Relaxed structures: P-62m Pd2Si(10-10) on Fm-3m CdO(100)

1 cell of Pd2Si(10-10) on 2 of CdO(100), with [0001] along [011]; the film is strained by +2.9% and −4.7% in the plane and +1.5% along its normal. The learned potential PET-MAD placed the film on the substrate, for up to three pairs of terminations. DFT then relaxed up to 6 Å on each side of the interface, with the rest of the substrate held and the rest of the film rigid, and the same atoms of each slab alone.

The strained slab of P-62m Pd2Si(10-10) alone (18 Pd and 9 Si atoms), relaxed in r2SCAN+rVV10:
27
Lattice="3.3274 0 0 0 6.6548 0 0 0 28.8" pbc="T T F"
Pd 1.663 0.878 6.706
Si 1.664 5.11 7.055
Pd 3.326 3.272 7.201
Pd 3.326 6.3 8.549
Si 1.669 1.739 8.841
Pd 1.663 4.123 9.301
Pd 1.663 0.18 10.76
Pd 0 2.409 10.761
Si 3.327 5.057 10.772
Pd 1.663 4.145 12.272
Si 1.663 1.714 12.647
Pd 0 6.339 12.982
Pd 0 3.013 14.209
Si 1.663 5.041 14.544
Pd 1.665 0.82 14.918
Si 0.001 1.713 16.438
Pd 1.664 3.488 16.438
Pd 0 5.74 16.437
Pd 1.663 0.811 17.956
Si 1.666 5.027 18.302
Pd 3.326 2.984 18.64
Pd 0 6.275 19.838
Si 1.663 1.63 20.243
Pd 1.664 4.116 20.555
Pd 3.325 2.328 21.831
Si 0.001 4.909 22.068
Pd 1.663 6.625 22.102

The interface (20 Cd, 20 O, 18 Pd and 9 Si atoms), relaxed in r2SCAN+rVV10:
67
Lattice="3.3274 0 0 0 6.6548 0 0 0 53.76" pbc="T T F"
Cd 1.665 1.662 7.46
O 0 3.326 7.453
Cd 1.665 4.989 7.46
O 0 6.654 7.453
O 1.66 1.662 9.797
Cd 3.325 3.325 9.784
O 1.66 4.989 9.797
Cd 3.325 6.653 9.784
O 0 0 12.125
Cd 1.664 1.664 12.125
O 0 3.327 12.125
Cd 1.664 4.991 12.125
Cd 0 0 14.477
O 1.664 1.664 14.477
Cd 0 3.327 14.477
O 1.664 4.991 14.477
O 0 0 16.83
Cd 1.664 1.664 16.83
O 0 3.327 16.83
Cd 1.664 4.991 16.83
Cd 0 0 19.183
O 1.664 1.664 19.183
Cd 0 3.327 19.183
O 1.664 4.991 19.183
O 0 0 21.536
Cd 1.664 1.664 21.536
O 0 3.327 21.536
Cd 1.664 4.991 21.536
Cd 0 0 23.889
O 1.664 1.664 23.889
Cd 0 3.327 23.889
O 1.664 4.991 23.889
Cd 1.666 1.622 26.198
Cd 1.665 5.016 26.155
O 0.002 3.229 26.262
O 0.002 0.06 26.367
O 1.667 4.932 28.358
Cd 0.003 3.373 28.486
Cd 0.004 6.437 28.771
O 1.671 1.556 29.05
Si 1.672 1.768 30.736
Pd 0.009 3.513 31.15
Pd 1.673 5.755 31.208
Pd 0.009 1.012 32.277
Si 0.009 5.269 32.883
Pd 1.673 3.045 33.371
Pd 1.673 6.651 34.38
Si 0.01 1.941 34.747
Pd 0.01 4.447 35.118
Pd 0.01 0.43 36.631
Pd 1.673 2.683 36.63
Si 1.674 5.31 36.631
Pd 0.009 4.415 38.15
Si 0.008 1.984 38.525
Pd 1.673 6.609 38.86
Pd 1.673 3.282 40.087
Si 0.009 5.31 40.422
Pd 0.01 1.089 40.796
Si 1.674 2.014 42.27
Pd 0.01 3.791 42.329
Pd 1.673 6.006 42.288
Pd 0.009 1.067 43.742
Si 0.016 5.326 44.253
Pd 1.671 3.211 44.515
Pd 1.675 0.099 45.764
Si 0.01 2.014 45.973
Pd 0.008 4.407 46.379

The strained slab of P-62m Pd2Si(10-10) alone (18 Pd and 9 Si atoms), relaxed in r2SCAN+rVV10:
27
Lattice="3.3274 0 0 0 6.6548 0 0 0 28.8" pbc="T T F"
Pd 0.015 3.503 6.645
Si 1.679 1.782 6.741
Pd 1.679 5.877 6.995
Pd 0.015 1.021 8.256
Si 0.015 5.153 8.554
Pd 1.679 3.179 8.918
Pd 1.679 6.507 10.142
Si 0.015 1.928 10.502
Pd 0.015 4.347 10.846
Pd 0.015 0.375 12.359
Pd 1.678 2.628 12.358
Si 1.679 5.255 12.358
Pd 0.014 4.36 13.877
Si 0.014 1.929 14.252
Pd 1.678 6.554 14.587
Pd 1.678 3.227 15.815
Si 0.014 5.255 16.149
Pd 0.016 1.034 16.523
Si 1.679 1.959 17.998
Pd 1.679 5.951 18.016
Pd 0.015 3.736 18.057
Pd 0.014 1.012 19.47
Si 0.021 5.271 19.98
Pd 1.677 3.156 20.242
Pd 1.68 0.044 21.492
Si 0.016 1.96 21.7
Pd 0.013 4.352 22.107

The interface (20 Cd, 20 O, 18 Pd and 9 Si atoms), relaxed in r2SCAN+rVV10:
67
Lattice="3.3274 0 0 0 6.6548 0 0 0 53.76" pbc="T T F"
O 0 3.326 7.446
O 0 6.654 7.446
Cd 1.665 1.662 7.453
Cd 1.665 4.989 7.453
O 1.66 1.662 9.789
Cd 3.325 3.325 9.777
O 1.66 4.989 9.789
Cd 3.325 6.653 9.777
O 0 0 12.117
Cd 1.664 1.664 12.117
O 0 3.327 12.117
Cd 1.664 4.991 12.117
Cd 0 0 14.47
O 1.664 1.664 14.47
Cd 0 3.327 14.47
O 1.664 4.991 14.47
O 0 0 16.823
Cd 1.664 1.664 16.823
O 0 3.327 16.823
Cd 1.664 4.991 16.823
Cd 0 0 19.176
O 1.664 1.664 19.176
Cd 0 3.327 19.176
O 1.664 4.991 19.176
O 0 0 21.529
Cd 1.664 1.664 21.529
O 0 3.327 21.529
Cd 1.664 4.991 21.529
Cd 0 0 23.881
O 1.664 1.664 23.881
Cd 0 3.327 23.881
O 1.664 4.991 23.881
Cd 1.664 1.681 26.193
O 0 3.351 26.236
Cd 1.664 4.992 26.208
O 0 6.65 26.228
Cd 0.001 0.061 28.525
O 1.664 1.686 28.489
Cd 0 3.303 28.583
O 1.665 5.009 28.553
Pd 1.657 4.583 30.82
Pd 3.32 2.055 31.273
Si 3.321 6.287 31.269
Si 1.657 2.919 32.794
Pd 1.657 0.336 32.93
Pd 3.321 4.665 33.057
Pd 3.32 2.028 34.393
Si 3.321 6.276 34.862
Pd 1.657 4.124 35.231
Pd 1.656 0.915 36.367
Si 3.32 2.943 36.702
Pd 3.321 5.377 37.075
Pd 3.321 1.39 38.596
Pd 1.656 3.643 38.595
Si 1.657 6.271 38.595
Pd 3.32 5.375 40.114
Si 3.319 2.944 40.489
Pd 1.656 0.914 40.824
Pd 1.656 4.169 41.971
Si 3.324 6.282 42.351
Pd 3.32 2.04 42.766
Pd 3.319 4.664 44.143
Pd 1.655 0.343 44.276
Si 1.655 2.898 44.361
Pd 3.318 2.05 45.869
Si 3.319 6.272 46.028
Pd 1.653 4.571 46.342

The strained slab of P-62m Pd2Si(10-10) alone (18 Pd and 9 Si atoms), relaxed in r2SCAN+rVV10:
27
Lattice="3.3274 0 0 0 6.6548 0 0 0 28.8" pbc="T T F"
Pd 1.656 4.667 6.674
Si 3.32 6.352 6.953
Pd 3.32 2.124 7.156
Si 1.656 2.977 8.644
Pd 1.656 0.381 8.716
Pd 3.32 4.732 8.863
Pd 3.32 2.068 10.207
Si 3.321 6.322 10.653
Pd 1.656 4.16 11.035
Pd 1.656 0.955 12.17
Si 3.319 2.983 12.505
Pd 3.321 5.417 12.879
Pd 3.32 1.43 14.399
Pd 1.656 3.683 14.398
Si 1.657 6.31 14.399
Pd 3.32 5.415 15.918
Si 3.319 2.984 16.292
Pd 1.656 0.954 16.627
Pd 1.656 4.208 17.774
Si 3.324 6.321 18.155
Pd 3.319 2.08 18.569
Pd 3.319 4.703 19.946
Pd 1.655 0.382 20.079
Si 1.655 2.938 20.164
Pd 3.318 2.09 21.672
Si 3.319 6.312 21.831
Pd 1.653 4.61 22.145
